Relaxed point defects in MgSnAs2 (P-4m2)

Each is one defect in a periodic cell, named by the atoms that it adds and removes. Nearby atoms may have rearranged, and its site needn't be the most stable one. Unless it was free, the lattice is the bulk crystal's, which may come from another functional.

One As vacancy (As23Mg12Sn12, charge -3), relaxed in r2SCAN:
47
Lattice="-4.2387 -8.4773 -6.1304 4.2387 -8.4773 6.1304 -8.4773 4.2387 6.1304" pbc="T T T"
Sn -6.117 -6.366 -3.417
Sn -2.112 -10.574 -3.003
As -6.365 -8.406 -1.594
As -2.123 -8.381 -1.584
As -2.14 -4.355 -1.592
As -6.366 -4.322 -1.608
As -2.062 -12.751 -1.441
Mg -4.242 -8.487 -0.077
Mg -4.25 -4.238 -0.07
Mg -8.436 -8.453 -0.015
Mg -0.052 -8.549 -0.023
Mg -8.424 -4.236 -0.027
Mg -0.071 -4.172 -0.023
Mg -0.018 -16.528 0.243
Mg -0.015 -13.123 0.215
As -0.017 -10.759 1.446
As 0.006 -1.955 1.449
As -4.254 -10.595 1.483
As -8.457 -6.353 1.524
As -4.253 -6.37 1.48
As 0.014 -6.358 1.456
As -8.394 -2.144 1.49
As -4.225 -2.133 1.494
Sn -10.806 -2.134 2.706
Sn -2.108 -6.355 3.027
Sn -6.345 -10.603 3.106
Sn -2.117 -10.643 3.062
Sn 2.102 -10.62 3.145
Sn -6.355 -6.386 3.126
Sn 2.121 -6.357 3.095
Sn -6.345 -2.124 3.081
Sn -2.099 -2.073 3.059
As -2.109 -8.478 4.588
As -2.107 -4.228 4.593
As -6.434 -12.661 4.741
As -6.413 -8.534 4.73
As 2.173 -8.434 4.703
As -6.346 -4.244 4.677
As -6.37 -0.008 4.683
Mg -0.004 -4.284 6.139
Mg -4.205 -8.497 6.155
Mg -0.009 -8.44 6.157
Mg -4.208 -4.253 6.16
As -4.214 -2.104 7.638
As -4.246 -6.364 7.672
As -0.069 -6.349 7.672
Sn -2.139 -6.335 9.273

One As vacancy (As23Mg12Sn12, charge +1), relaxed in r2SCAN:
47
Lattice="-4.2387 -8.4773 -6.1304 4.2387 -8.4773 6.1304 -8.4773 4.2387 6.1304" pbc="T T T"
Sn -6.102 -6.343 -3.216
Sn -2.137 -10.585 -3.055
Sn -2.238 -6.373 -3.123
As -6.375 -8.395 -1.565
As -2.187 -12.734 -1.514
As -2.202 -8.462 -1.512
As -6.29 -4.29 -1.549
As -2.122 -4.273 -1.541
Mg -8.472 -8.457 0.013
Mg -4.308 -8.497 0.026
Mg -0.064 -8.502 0.017
Mg -8.383 -4.273 0.018
Mg -4.224 -4.22 0.031
Mg -0.01 -4.217 0.034
As 0.015 -10.662 1.525
As -4.211 -10.605 1.51
As -8.487 -6.368 1.531
As -4.267 -6.363 1.513
As -0.028 -6.364 1.5
As -8.529 -2.145 1.493
As -4.304 -2.118 1.533
As -0.047 -2.058 1.535
Sn -6.33 -10.597 3.054
Sn -2.108 -10.609 3.103
Sn -6.37 -6.358 3.098
Sn -2.147 -6.355 3.078
Sn -6.419 -2.128 3.109
Sn -2.179 -2.086 3.102
As -6.258 -12.699 4.637
As -2.103 -8.476 4.637
As 2.09 -8.477 4.61
As -2.149 -4.224 4.631
As -6.371 0.008 4.64
As -6.312 -8.506 4.653
As -6.413 -4.248 4.67
Mg -8.497 -8.363 5.973
Mg -4.259 -4.229 6.136
Mg -0.044 -4.238 6.147
Mg -4.196 -8.485 6.172
Mg -0.005 -8.481 6.164
As -4.165 -6.343 7.636
As 0.097 -6.35 7.616
As -4.216 -2.11 7.628
Sn -6.3 -6.38 9.182
Sn -2.024 -6.36 9.203
Sn -6.36 -2.124 9.159
Mg -4.212 -4.396 12.073

One As vacancy (As23Mg12Sn12, charge -1), loosely relaxed in r2SCAN:
47
Lattice="-4.2387 -8.4773 -6.1304 4.2387 -8.4773 6.1304 -8.4773 4.2387 6.1304" pbc="T T T"
Mg -4.242 -8.304 -5.961
Sn -6.245 -6.372 -3.507
Sn -2.082 -10.569 -2.994
As -6.341 -4.372 -1.665
As -6.347 -8.365 -1.643
As -2.098 -8.379 -1.563
As -2.1 -4.359 -1.569
As -2.127 -12.731 -1.425
Mg -4.25 -8.466 -0.094
Mg -4.25 -4.272 -0.09
Mg -0.022 -8.517 -0.013
Mg -8.396 -8.449 -0.028
Mg -8.356 -4.259 -0.029
Mg -0.021 -4.208 -0.011
Mg -0.013 -12.867 0.135
As 0.002 -10.673 1.526
As -4.272 -10.576 1.472
As -8.461 -6.365 1.534
As -4.285 -6.377 1.495
As 0.007 -6.36 1.5
As -4.206 -2.158 1.47
As -8.328 -2.149 1.472
As 0.045 -2.046 1.528
Sn -10.691 -2.133 2.705
Sn -2.142 -6.358 3.037
Sn -6.343 -10.592 3.1
Sn -2.153 -10.641 3.062
Sn -6.368 -6.369 3.124
Sn 2.116 -6.356 3.099
Sn -6.301 -2.125 3.075
Sn -2.115 -2.083 3.064
Sn 2.108 -10.624 3.157
As -2.133 -8.488 4.586
As -2.138 -4.225 4.598
As -6.367 -12.66 4.74
As -6.367 -8.51 4.722
As 2.121 -8.449 4.723
As -6.335 -4.239 4.671
As -6.337 -0.018 4.683
Mg -4.188 -8.482 6.184
Mg -0.071 -8.461 6.168
Mg -0.071 -4.263 6.154
Mg -4.219 -4.238 6.178
As -0.186 -6.351 7.648
As -4.281 -6.344 7.696
As -4.227 -2.094 7.659
Sn -2.188 -6.341 9.291

One As vacancy (As23Mg12Sn12, charge -2, atomic moments summing to 0.5 μB), relaxed in r2SCAN:
47
Lattice="-4.2387 -8.4773 -6.1304 4.2387 -8.4773 6.1304 -8.4773 4.2387 6.1304" pbc="T T T"
Sn -6.192 -6.37 -3.471
Sn -2.099 -10.572 -2.996
As -6.361 -8.386 -1.622
As -2.106 -8.378 -1.574
As -2.12 -4.362 -1.583
As -6.359 -4.348 -1.642
As -2.083 -12.74 -1.427
Mg -4.247 -8.475 -0.09
Mg -4.255 -4.258 -0.083
Mg -8.418 -8.454 -0.016
Mg -0.033 -8.534 -0.015
Mg -8.399 -4.251 -0.032
Mg -0.046 -4.188 -0.016
Mg -0.008 -16.603 0.247
Mg -0.011 -13.037 0.203
As -0.005 -10.729 1.477
As -4.267 -10.584 1.474
As -8.461 -6.359 1.532
As -4.271 -6.375 1.485
As 0.019 -6.358 1.481
As -8.356 -2.147 1.474
As -4.212 -2.146 1.477
As 0.03 -1.985 1.48
Sn -10.74 -2.139 2.701
Sn -2.124 -6.356 3.026
Sn -6.344 -10.597 3.108
Sn -2.135 -10.643 3.053
Sn -6.36 -6.378 3.125
Sn 2.124 -6.358 3.109
Sn -6.319 -2.124 3.073
Sn -2.102 -2.08 3.057
Sn 2.099 -10.621 3.154
As -2.122 -8.484 4.58
As -2.121 -4.228 4.593
As -6.413 -12.661 4.744
As -6.394 -8.519 4.728
As 2.156 -8.443 4.723
As -6.338 -4.239 4.672
As -6.354 -0.015 4.682
Mg -0.032 -4.27 6.139
Mg -4.196 -8.486 6.164
Mg -0.041 -8.45 6.155
Mg -4.21 -4.246 6.17
As -4.269 -6.355 7.687
As -0.139 -6.348 7.654
As -4.22 -2.101 7.652
Sn -2.17 -6.337 9.283

One Mg vacancy (As24Mg11Sn12, charge -2), loosely relaxed in r2SCAN:
47
Lattice="-4.2387 -8.4773 -6.1304 4.2387 -8.4773 6.1304 -8.4773 4.2387 6.1304" pbc="T T T"
Sn -2.182 -10.597 -3.125
Sn -6.305 -6.362 -3.133
Sn -2.18 -6.351 -3.123
As -2.1 -12.697 -1.509
As -6.373 -8.48 -1.529
As -2.121 -8.476 -1.527
As -6.404 -4.251 -1.513
As -2.134 -4.25 -1.503
Mg -8.603 -4.247 -0.076
Mg -4.22 -12.726 -0.001
Mg -4.249 -8.488 -0.023
Mg -0.018 -8.484 -0.005
Mg -4.268 -4.235 -0.006
Mg 0.009 -12.825 0.065
Mg -0.02 -4.142 0.063
As -0.001 -15.094 1.385
As -0.004 -1.87 1.377
As -4.254 -10.599 1.512
As 0.016 -10.623 1.501
As -8.483 -6.35 1.482
As -4.249 -6.368 1.502
As 0.014 -6.345 1.497
As -8.48 -2.141 1.482
As -4.245 -2.112 1.494
Sn -2.059 -2.115 3
Sn -6.361 -10.657 3.13
Sn -2.113 -10.602 3.058
Sn 2.122 -10.539 3.135
Sn -6.378 -6.366 3.07
Sn -2.109 -6.357 3.061
Sn 2.126 -6.408 3.131
Sn -6.368 -2.108 3.06
As -6.347 -8.482 4.643
As -2.069 -8.477 4.635
As -6.352 -4.235 4.635
As -2.112 -4.226 4.613
As -6.382 0.002 4.64
As -6.634 -12.721 4.736
As 2.387 -8.472 4.744
Mg -4.21 -8.473 6.144
Mg 0.128 -8.474 6.081
Mg -4.24 -0.009 6.126
Mg -4.225 -4.236 6.155
As -0.013 -6.367 7.632
As -4.236 -6.364 7.652
As -4.235 -2.109 7.652
Sn -2.115 -6.304 9.25

One Mg vacancy (As24Mg11Sn12, charge -1, atomic moments summing to 0.5 μB), loosely relaxed in r2SCAN:
47
Lattice="-4.2387 -8.4773 -6.1304 4.2387 -8.4773 6.1304 -8.4773 4.2387 6.1304" pbc="T T T"
Sn -2.128 -10.558 -3.074
Sn -6.355 -6.392 -3.099
Sn -2.129 -6.389 -3.08
As -2.114 -12.707 -1.517
As -6.396 -8.471 -1.478
As -2.105 -8.472 -1.462
As -6.397 -4.258 -1.526
As -2.166 -4.24 -1.519
Mg -8.604 -4.254 -0.091
Mg -4.221 -12.723 0.001
Mg -4.258 -8.489 0.007
Mg -4.282 -4.24 0.007
Mg -0.029 -4.072 -0.019
As 0.002 -15.239 1.435
As -0.004 -1.733 1.441
As 0.011 -10.685 1.477
As -4.258 -10.609 1.511
As -4.258 -6.366 1.51
As -8.478 -6.337 1.496
As 0.01 -6.273 1.476
As -8.477 -2.151 1.48
As -4.254 -2.101 1.486
Sn -2.116 -10.608 3.044
Sn -2.11 -6.348 3.049
Sn -2.117 -2.074 3.045
Sn -6.36 -10.663 3.122
Sn 2.123 -10.543 3.099
Sn -6.375 -6.37 3.087
Sn 2.125 -6.404 3.103
Sn -6.372 -2.113 3.067
As -6.322 -8.503 4.644
As -2.061 -8.478 4.612
As -6.341 -4.235 4.64
As -2.097 -4.215 4.601
As -6.377 0.017 4.627
As -6.628 -12.729 4.72
As 2.373 -8.474 4.71
Mg -8.458 -8.653 6.121
Mg -4.187 -8.48 6.142
Mg 0.127 -8.475 6.058
Mg -4.212 -4.228 6.147
Mg -8.458 -4.241 6.152
Mg -4.275 -0.003 6.156
As -4.232 -6.365 7.631
As -0.014 -6.375 7.616
As -4.231 -2.111 7.65
Sn -2.118 -6.302 9.229

One Sn vacancy (As24Mg12Sn11, charge -4), loosely relaxed in r2SCAN:
47
Lattice="-4.2387 -8.4773 -6.1304 4.2387 -8.4773 6.1304 -8.4773 4.2387 6.1304" pbc="T T T"
Mg -4.273 -8.359 -6.004
Sn -6.263 -6.348 -3.144
Sn -2.119 -10.528 -2.969
As -2.131 -8.324 -1.714
As -2.156 -4.395 -1.724
As -2.091 -12.735 -1.505
As -6.359 -8.471 -1.506
As -6.393 -4.247 -1.486
Mg -4.12 -8.497 -0.108
Mg -0.133 -8.516 -0.116
Mg -4.136 -4.197 -0.109
Mg -0.162 -4.212 -0.117
Mg -4.216 -12.731 0.008
Mg -0.023 -12.821 0.116
Mg -8.457 -4.125 0.114
As -0.005 -6.365 1.43
As -4.243 -10.577 1.499
As 0.01 -10.569 1.489
As -8.479 -6.365 1.504
As -4.234 -6.352 1.456
As -4.232 -2.133 1.502
As 0.039 -2.149 1.474
As 0.174 -14.825 1.7
As -8.652 -2.11 1.686
Sn -2.11 -6.366 3.027
Sn -6.449 -2.115 2.961
Sn -2.087 -2.099 3.028
Sn -6.354 -10.593 3.105
Sn -2.098 -10.616 3.066
Sn -6.351 -6.355 3.064
Sn 2.096 -6.355 3.052
Sn 2.102 -10.66 3.171
As -2.139 -8.474 4.633
As 2.134 -8.446 4.632
As -6.355 -4.222 4.624
As -2.102 -4.239 4.609
As -6.382 -0.018 4.641
As -6.371 -12.703 4.689
As -6.351 -8.471 4.672
Mg 0.006 -8.468 6.14
Mg -4.234 -4.248 6.122
Mg -4.242 0.013 6.115
Mg -4.218 -8.571 6.25
As -4.264 -6.34 7.645
As -4.229 -2.116 7.628
As -0.025 -6.355 7.67
Sn -2.15 -6.352 9.234

One Sn vacancy (As24Mg12Sn11, charge -2, atomic moments summing to 1 μB), loosely relaxed in r2SCAN:
47
Lattice="-4.2387 -8.4773 -6.1304 4.2387 -8.4773 6.1304 -8.4773 4.2387 6.1304" pbc="T T T"
Mg -4.201 -8.323 -6.003
As -3.995 -6.305 -4.279
Sn -6.295 -6.313 -3.08
As -2.206 -4.382 -1.763
As -2.167 -8.52 -1.578
As -2.086 -12.747 -1.499
As -6.405 -8.456 -1.504
As -6.401 -4.214 -1.472
Mg -0.111 -4.25 -0.137
Mg -4.181 -4.209 -0.087
Mg -4.218 -12.722 0.011
Mg -4.251 -8.483 -0.05
Mg 0.016 -12.833 0.105
Mg -8.456 -4.097 0.123
As -0.024 -10.572 1.443
As -0.01 -2.125 1.432
As -4.246 -10.584 1.507
As -8.462 -6.355 1.466
As -4.244 -6.341 1.463
As -0.013 -6.348 1.45
As -4.209 -2.122 1.48
As -8.678 -2.12 1.72
Sn -6.438 -2.115 2.921
Sn -10.603 -6.38 3.038
Sn -2.129 -6.355 3.047
Sn -2.109 -2.09 3.044
Sn -6.355 -10.585 3.107
Sn -2.112 -10.588 3.077
Sn 2.096 -10.63 3.064
Sn -6.355 -6.361 3.071
Sn 2.106 -6.377 3.05
As -2.128 -8.462 4.642
As 2.167 -8.474 4.643
As -6.327 -4.206 4.583
As -2.093 -4.223 4.612
As -6.389 -0.024 4.6
As -6.345 -12.691 4.69
As -6.338 -8.469 4.677
Mg -8.498 -4.226 6.015
Mg 0.023 -8.46 6.14
Mg -4.228 -4.244 6.11
Mg -4.283 -0.007 6.12
Mg -4.214 -8.608 6.251
As -4.242 -6.355 7.61
As -4.233 -2.126 7.63
As -0.004 -6.346 7.666
Sn -2.147 -6.339 9.23

One Sn vacancy (As24Mg12Sn11, charge -3, atomic moments summing to 0.5 μB), loosely relaxed in r2SCAN:
47
Lattice="-4.2387 -8.4773 -6.1304 4.2387 -8.4773 6.1304 -8.4773 4.2387 6.1304" pbc="T T T"
As -3.96 -6.351 -4.294
Sn -6.258 -6.352 -3.16
Sn -2.122 -10.545 -3.033
As -2.17 -4.336 -1.656
As -2.143 -8.407 -1.624
As -2.079 -12.725 -1.51
As -6.383 -8.464 -1.52
As -6.417 -4.257 -1.501
Mg -4.2 -8.487 -0.085
Mg -4.201 -4.206 -0.093
Mg -0.118 -4.212 -0.115
Mg -4.214 -12.727 -0.004
Mg -0.029 -16.774 0.13
Mg 0.003 -12.886 0.112
Mg -8.466 -4.097 0.109
As 0.001 -6.355 1.425
As 0.025 -2.115 1.444
As -4.246 -10.581 1.493
As -0.002 -10.607 1.457
As -4.24 -6.351 1.461
As -8.47 -6.349 1.486
As -4.228 -2.132 1.491
As -8.685 -2.119 1.727
Sn -6.453 -2.103 2.944
Sn -2.106 -6.366 3.029
Sn 2.098 -6.355 3.049
Sn -2.089 -2.096 3.021
Sn -6.353 -10.603 3.103
Sn -2.1 -10.618 3.065
Sn 2.099 -10.647 3.126
Sn -6.354 -6.353 3.074
As -2.143 -8.477 4.627
As 2.136 -8.446 4.625
As -6.336 -4.207 4.608
As -2.098 -4.233 4.601
As -6.379 -0.016 4.63
As -6.38 -12.7 4.698
As -6.345 -8.478 4.67
Mg -8.54 -4.264 6.022
Mg 0.003 -8.469 6.133
Mg -4.226 -4.252 6.12
Mg -4.252 0.012 6.113
Mg -4.219 -8.604 6.251
As -4.262 -6.358 7.631
As -4.231 -2.115 7.621
As -0.026 -6.351 7.657
Sn -2.15 -6.346 9.233

One Sn vacancy (As24Mg12Sn11, charge -1, atomic moments summing to 0.5 μB), loosely relaxed in r2SCAN:
47
Lattice="-4.2387 -8.4773 -6.1304 4.2387 -8.4773 6.1304 -8.4773 4.2387 6.1304" pbc="T T T"
Sn -6.189 -6.308 -3.492
Sn -2.15 -10.534 -3.07
As -6.378 -8.349 -1.685
As -2.102 -8.325 -1.607
As -2.129 -4.436 -1.603
As -6.429 -4.311 -1.639
As -2.219 -12.705 -1.528
Mg -8.42 -8.44 -0.064
Mg -4.291 -8.439 -0.135
Mg -4.314 -4.288 -0.112
Mg -0.149 -12.83 0.012
Mg -0.042 -8.521 -0.01
Mg -8.472 -4.232 -0.01
Mg -0.047 -4.224 -0.026
As -4.29 -10.558 1.423
As -4.284 -2.149 1.425
As -0.032 -2.026 1.441
As -0.06 -10.694 1.478
As -8.497 -6.358 1.498
As -4.327 -6.377 1.477
As -0.059 -6.366 1.468
As -8.51 -2.146 1.585
As -10.587 -2.149 2.937
Sn -6.386 -10.582 3.033
Sn -2.191 -10.615 3.046
Sn -2.193 -6.349 3.03
Sn 2.068 -6.349 3.045
Sn -2.169 -2.058 3.014
Sn 2.065 -10.671 3.106
Sn -6.411 -6.378 3.106
Sn -6.355 -2.134 3.084
As -2.225 -8.48 4.594
As 2.015 -8.463 4.624
As -2.186 -4.198 4.558
As -6.421 -12.646 4.676
As -6.448 -8.531 4.692
As -6.373 -4.254 4.663
As -6.366 -0.008 4.66
Mg -0.127 -8.443 6.13
Mg 4.124 -8.361 6.116
Mg -0.111 -4.249 6.109
Mg -4.3 -8.498 6.192
Mg -4.246 -4.248 6.151
As -0.132 -6.333 7.613
As -4.269 -2.089 7.599
As -4.285 -6.356 7.67
Sn -2.165 -6.343 9.243

One interstitial As atom (As25Mg12Sn12, charge +1), relaxed in r2SCAN:
49
Lattice="-4.2387 -8.4773 -6.1304 4.2387 -8.4773 6.1304 -8.4773 4.2387 6.1304" pbc="T T T"
Sn -2.018 -10.576 -2.879
Sn -2.008 -6.344 -2.86
Sn -6.387 -6.261 -2.81
As -2.156 -12.842 -1.554
As -2.215 -4.106 -1.494
As -2.096 -8.464 -1.343
As -6.349 -8.441 -1.345
As -6.437 -4.101 -1.325
Mg -4.193 -12.723 0.054
Mg 0.021 -8.485 0.118
Mg -8.505 -8.424 0.054
Mg -4.23 -8.417 0.112
Mg -4.277 -4.176 0.111
Mg -8.561 -4.202 0.157
As -0.991 0.007 1.223
As -0.133 -10.785 1.339
As -0.157 -6.189 1.336
As -4.159 -10.581 1.489
As -8.482 -6.344 1.592
As -4.247 -6.309 1.582
As -8.482 -2.08 1.6
As -4.196 -2.089 1.635
As 0.023 -14.816 1.778
As 0.003 -2.133 1.792
Sn -6.297 -10.565 2.989
Sn -2.092 -10.589 3.116
Sn -2.114 -6.36 3.119
Sn -6.355 -6.34 3.142
Sn -6.353 -2.099 3.145
Sn -2.17 -2.165 3.333
As 1.71 -8.494 4.076
As -6.242 -12.714 4.513
As -6.332 -8.518 4.64
As -2.006 -8.48 4.677
As -6.381 -4.221 4.701
As -6.362 0.066 4.657
As -2.113 -4.347 4.775
Mg -8.51 -8.692 6.013
Mg -8.541 0.211 6.03
Mg -4.177 -8.539 6.086
Mg 0.186 -8.487 6.221
Mg -4.262 -4.281 6.156
As -4.185 -6.422 7.568
As -4.194 -2.118 7.558
As 0.137 -6.347 7.67
Sn -6.435 -6.48 8.918
Sn -6.449 -2.036 8.902
Sn -2.041 -6.385 9.115
Mg -4.441 -4.249 11.109

One interstitial As atom (As25Mg12Sn12, charge -1), loosely relaxed in r2SCAN:
49
Lattice="-4.2387 -8.4773 -6.1304 4.2387 -8.4773 6.1304 -8.4773 4.2387 6.1304" pbc="T T T"
Sn -2.187 -6.323 -3.096
Sn -6.387 -6.315 -3.023
As -2.014 -12.696 -1.475
As -2.091 -8.374 -1.453
As -2.109 -4.233 -1.532
As -6.432 -8.396 -1.401
As -6.356 -4.206 -1.443
Mg -4.143 -12.676 0.017
Mg -4.227 -8.424 0.004
Mg -8.605 -8.326 0.049
Mg -8.54 -4.3 0.029
Mg -4.183 -4.197 0.04
Mg -0.028 -4.164 0.033
Mg 0.024 -8.413 0.059
As -1.185 -2.017 0.981
As -0.072 -14.816 1.507
As 0.049 -10.568 1.508
As -4.107 -10.537 1.471
As -4.047 -6.325 1.541
As 0.089 -6.259 1.501
As -8.585 -2.151 1.459
As -8.143 -6.315 1.61
As -4.442 -2.126 1.559
Sn -6.255 -10.534 2.982
Sn -2.043 -10.57 3.106
Sn -1.967 -6.322 3.119
Sn -6.522 -2.12 3.068
Sn -10.229 -6.284 3.211
Sn -6.1 -6.314 3.158
Sn -2.382 -2.075 3.217
As -6.334 -12.637 4.535
As -6.233 -8.479 4.64
As 2.229 -8.393 4.576
As -6.439 0.005 4.599
As -1.965 -8.454 4.68
As -6.332 -4.189 4.688
As -2.071 -4.22 4.713
Mg -8.401 -12.628 6.126
Mg -8.372 -8.461 6.14
Mg -4.125 -8.498 6.137
Mg 0.183 -8.52 6.195
Mg -4.213 -4.187 6.177
As -7.148 2.208 7.091
As -4.23 -6.351 7.596
As 0.013 -6.344 7.623
As -4.157 -2.013 7.566
Sn -6.314 -6.325 9.205
Sn -2.129 -6.337 9.175
Sn -6.254 -2.048 9.151

One interstitial As atom (As25Mg12Sn12, charge +2, atomic moments summing to 0.5 μB), loosely relaxed in r2SCAN:
49
Lattice="-4.2387 -8.4773 -6.1304 4.2387 -8.4773 6.1304 -8.4773 4.2387 6.1304" pbc="T T T"
As -4.177 -8.473 -3.144
Sn -6.56 -6.167 -3.033
As -6.333 -8.491 -1.623
As -2.124 -8.466 -1.583
As -2.115 -12.874 -1.477
As -6.441 -4.129 -1.431
As -2.148 -4.06 -1.411
Mg -4.302 -4.256 0.005
Mg -4.257 -8.483 0.113
Mg 0.029 -8.5 0.094
Mg -8.55 -4.227 0.066
As -0.043 -10.668 1.497
As -4.232 -10.627 1.493
As -8.346 -6.389 1.466
As -4.205 -6.345 1.504
As 0.003 -6.308 1.459
As -8.441 -2.083 1.497
As -4.295 -2.127 1.464
As 0.008 -14.827 1.633
As 0.063 -2.105 1.601
Sn -6.342 -10.614 3.049
Sn 2.094 -10.548 3.044
Sn -2.146 -10.566 3.078
Sn -10.363 -6.554 3.116
Sn -6.287 -6.376 3.094
Sn -2.089 -6.396 3.051
Sn -2.262 -2.313 3.076
Sn -6.355 -2.123 3.086
Sn -10.423 -1.891 3.163
As -6.348 -12.721 4.611
As -6.313 -8.513 4.623
As -2.096 -8.47 4.617
As 2.075 -8.461 4.593
As -6.412 -4.247 4.63
As -6.3 0.029 4.604
As -2.162 -4.352 4.665
Mg -8.442 -8.473 6.042
Mg -8.428 -0.005 6.034
Mg -4.202 -8.466 6.113
Mg 0.002 -8.467 6.133
Mg -4.296 -4.28 6.129
Mg -0.021 -4.219 6.096
Mg -4.238 -0.034 6.162
As -4.288 -6.378 7.622
As -0.091 -6.328 7.577
As -4.199 -2.156 7.594
Sn -6.328 -2.165 9.132
Sn -2.173 -6.338 9.166
Mg -4.255 -4.221 12.108

One interstitial Sn atom (As24Mg12Sn13, charge +4), relaxed in r2SCAN:
49
Lattice="-4.2387 -8.4773 -6.1304 4.2387 -8.4773 6.1304 -8.4773 4.2387 6.1304" pbc="T T T"
Sn -6.633 -6.123 -3.102
Sn -4.209 -8.482 -3.037
As -6.422 -8.487 -1.684
As -2.026 -8.473 -1.622
As -6.39 -4.163 -1.451
As -2.139 -12.814 -1.44
As -2.028 -4.134 -1.398
Mg -4.228 -4.305 -0.054
Mg -8.504 -4.216 0.034
Mg -8.461 -8.555 0.15
Mg -4.263 -8.479 0.191
Mg 0.02 -8.485 0.269
As -8.324 -6.367 1.438
As -4.342 -2.171 1.391
As -8.381 -2.056 1.425
As -0.014 -10.715 1.544
As -4.245 -10.647 1.499
As -4.221 -6.32 1.515
As 0.013 -6.241 1.521
As 0.035 -2.15 1.629
As 0.008 -14.801 1.658
Sn -2.36 -2.366 3.018
Sn -6.349 -10.609 3.064
Sn -2.145 -10.573 3.069
Sn 2.117 -10.574 3.076
Sn -10.316 -6.585 3.067
Sn -6.299 -6.369 3.108
Sn -2.11 -6.372 3.06
Sn -6.351 -2.133 3.074
Sn -10.332 -1.874 3.081
As -6.142 0.029 4.548
As -6.313 -12.716 4.624
As -6.314 -8.503 4.616
As -2.105 -8.467 4.593
As 2.053 -8.481 4.639
As -6.546 -4.236 4.625
As -2.273 -4.32 4.683
Mg -8.433 -8.453 6.014
Mg -8.264 -0.033 5.982
Mg -0.038 -8.482 6.129
Mg -4.2 -8.411 6.087
Mg -4.427 -4.268 6.145
Mg -0.094 -4.181 6.056
As -0.126 -6.311 7.508
As -4.286 -6.363 7.639
As -4.232 -2.194 7.66
Sn -2.166 -6.312 9.155
Sn -6.343 -2.16 9.198
Mg -4.243 -4.223 12.073

One interstitial Sn atom (As24Mg12Sn13, charge +2), relaxed in r2SCAN:
49
Lattice="-4.2387 -8.4773 -6.1304 4.2387 -8.4773 6.1304 -8.4773 4.2387 6.1304" pbc="T T T"
Sn -6.337 -6.371 -3.091
Sn -2.06 -6.013 -2.852
Sn -2.103 -10.881 -2.82
As -2.102 -8.432 -1.588
As -6.178 -4.208 -1.624
As -6.344 -8.439 -1.49
As -2.173 -12.996 -1.368
As -2.09 -3.909 -1.394
Mg -8.24 -4.28 -0.191
Mg -4.208 -8.468 -0.033
Mg -4.216 -4.194 0.062
As -0.038 -10.574 1.384
As -0.067 -6.306 1.418
As 0.095 -14.824 1.529
As -4.253 -10.578 1.482
As -8.519 -6.375 1.545
As -4.241 -6.352 1.456
Sn -10.605 -4.221 1.522
As -8.48 -2.142 1.516
As -4.236 -2.061 1.492
As 0.05 -2.049 1.563
Sn -2.109 -10.542 2.997
Sn -2.142 -6.33 3.04
Sn -6.361 -10.536 3.054
Sn -6.325 -6.328 3.057
Sn -6.314 -2.127 3.082
Sn -2.151 -2.074 3.087
As 1.941 -8.456 4.502
As -6.334 -12.716 4.624
As -2.158 -8.455 4.585
As -6.373 -8.438 4.612
As -6.325 -4.234 4.627
As -2.12 -4.214 4.591
As -6.341 -0.018 4.637
Mg 4.035 -8.455 5.882
Mg -8.455 -8.497 6.108
Mg -4.255 -8.496 6.092
Mg -0.087 -8.438 6.122
Mg -8.469 -4.192 6.061
Mg -4.202 -4.247 6.116
Mg -4.227 -0.008 6.116
Mg -8.409 0.092 6.146
Mg -0.093 -4.233 6.177
As -4.208 -6.377 7.598
As 0.003 -6.341 7.638
As -4.229 -2.126 7.613
Sn -6.39 -6.275 9.059
Sn -6.411 -2.152 9.074
Sn -2.114 -6.412 9.195

One interstitial Sn atom (As24Mg12Sn13, charge +3, atomic moments summing to 0.5 μB), relaxed in r2SCAN:
49
Lattice="-4.2387 -8.4773 -6.1304 4.2387 -8.4773 6.1304 -8.4773 4.2387 6.1304" pbc="T T T"
Sn -6.623 -6.15 -3.116
Sn -4.211 -8.482 -3.038
As -6.441 -8.486 -1.647
As -2.031 -8.469 -1.564
As -6.404 -4.17 -1.47
As -2.113 -12.824 -1.448
As -2.067 -4.115 -1.407
Mg -4.255 -4.295 -0.05
Mg -8.502 -4.227 0.04
Mg -8.477 -8.542 0.127
Mg -4.26 -8.479 0.17
Mg 0.048 -8.486 0.2
As -4.359 -2.161 1.398
As -0.024 -10.678 1.527
As -4.251 -10.639 1.502
As -8.319 -6.374 1.459
As -4.214 -6.324 1.514
As 0.018 -6.28 1.504
As -8.396 -2.074 1.452
As -0.016 -14.789 1.602
As 0.043 -2.164 1.583
Sn -2.34 -2.337 2.998
Sn -6.348 -10.611 3.073
Sn -2.147 -10.57 3.067
Sn 2.102 -10.564 3.069
Sn -10.334 -6.565 3.079
Sn -6.285 -6.366 3.111
Sn -2.099 -6.373 3.053
Sn -6.357 -2.13 3.083
Sn -10.376 -1.886 3.094
As -6.322 -12.721 4.629
As -6.306 -8.501 4.626
As -2.105 -8.465 4.596
As 2.067 -8.475 4.631
As -6.461 -4.236 4.636
As -6.204 0.024 4.576
As -2.217 -4.308 4.657
Mg -8.424 -8.443 6.042
Mg -8.325 -0.037 6.016
Mg -0.029 -8.479 6.122
Mg -4.194 -8.434 6.104
Mg -4.348 -4.27 6.14
Mg -0.059 -4.187 6.062
As -0.148 -6.317 7.517
As -4.292 -6.367 7.639
As -4.222 -2.185 7.652
Sn -2.178 -6.325 9.169
Sn -6.34 -2.16 9.189
Mg -4.245 -4.231 12.101
